Relaxed structures from a DFT study of the aqueous cleavage of the Si-H bond of SiH(GeH3)2-H (a cluster model of SiGe) by HF; 3 further explicit waters

They can include metastable forms and fragments. Learned potentials proposed many of the starting structures.

The reactants' complex (1 F, 2 Ge, 15 H, 3 O and 1 Si atoms, singlet), relaxed in B3LYP-D4 in a continuum of water:
22
pbc="F F F"
Ge -0.437 -2.614 -0.57
Si 1.085 -0.878 -1.19
Ge -0.02 0.758 -2.542
H 1.63 -0.232 0.031
F 1.642 1.503 2.464
O 0.245 2.608 0.83
O -1.749 0.834 0.944
O -0.182 -0.614 2.692
H -0.661 -3.587 -1.747
H 0.092 -3.425 0.633
H -1.804 -2.016 -0.18
H 2.23 -1.459 -1.943
H -0.011 0.341 -4.027
H -1.489 0.921 -2.101
H 0.668 2.136 -2.422
H 0.18 -1.446 2.348
H 0.653 2.631 -0.051
H -0.537 1.988 0.755
H -1.267 0.197 1.527
H -1.924 0.347 0.123
H 0.567 0.015 2.673
H 1.089 1.989 1.754

The products' complex (1 F, 2 Ge, 15 H, 3 O and 1 Si atoms, singlet), relaxed in B3LYP-D4 in a continuum of water:
22
pbc="F F F"
Ge 0.459 2.226 0.943
Si -1.252 0.554 1.006
Ge -1.577 -0.735 -0.984
H -1.941 2.763 -1.738
F -2.665 1.426 1.156
O 0.971 -0.976 0.957
O 0.331 -3.678 0.915
O 2.638 -0.344 -1.114
H 1.205 2.209 -0.406
H 1.495 2.009 2.066
H -0.157 3.632 1.121
H -1.252 -0.249 2.251
H -0.363 -0.621 -1.926
H -1.799 -2.227 -0.661
H -2.822 -0.229 -1.744
H 2.359 0.549 -1.373
H -0.482 -3.724 0.39
H -1.214 2.583 -1.872
H 1.593 -0.764 0.216
H 1.471 -0.792 1.768
H 0.557 -2.719 0.921
H 2.446 -0.892 -1.892

An intermediate (1 F, 2 Ge, 15 H, 3 O and 1 Si atoms, singlet), relaxed in B3LYP-D4 in a continuum of water:
22
pbc="F F F"
Ge -1.487 -0.928 -0.787
Si -1.002 0.122 1.311
Ge -1.761 2.374 0.431
H -2.037 0.117 2.379
F -0.358 -1.493 1.999
O 1.805 1.48 -0.928
O 2.148 -1.033 -1.228
O 1.876 -2.244 0.912
H -1.023 -2.401 -0.931
H -3.014 -0.917 -1.048
H -0.852 -0.148 -1.964
H 0.338 0.705 1.597
H -1.697 3.563 1.454
H -3.208 2.528 -0.154
H -0.884 2.932 -0.75
H 1.847 -3.202 0.759
H 1.923 1.721 0.005
H 0.904 1.779 -1.144
H 1.974 -0.024 -1.094
H 1.492 -1.359 -1.87
H 2.003 -1.565 -0.299
H 1.012 -2.006 1.353
